Relaxed crystal structures

Nb2B (Cmcm), relaxed in r2SCAN:
{"group": "Cmcm", "cell": {"a": 3.307, "b": 15.56, "c": 3.189}, "sites": [["Nb", "4c", 0, 0.0834, 0.25], ["Nb", "4c", 0, 0.302, 0.25], ["B", "4c", 0, 0.4681, 0.25]]}

Re2B (C2/m), relaxed in r2SCAN:
{"group": "C2/m", "cell": {"a": 9.717, "b": 2.84, "c": 6.284, "beta": 126.72}, "sites": [["Re", "4i", 0.405, 0, 0.1134], ["Re", "4i", 0.1557, 0, 0.5754], ["B", "4i", 0.1161, 0, 0.1826]]}

Rh2B (P63/mmc), relaxed in r2SCAN:
{"group": "P6_3/mmc", "cell": {"a": 2.761, "c": 10.45}, "sites": [["Rh", "4f", "1/3", "2/3", 0.613], ["B", "2c", "1/3", "2/3", 0.25]]}
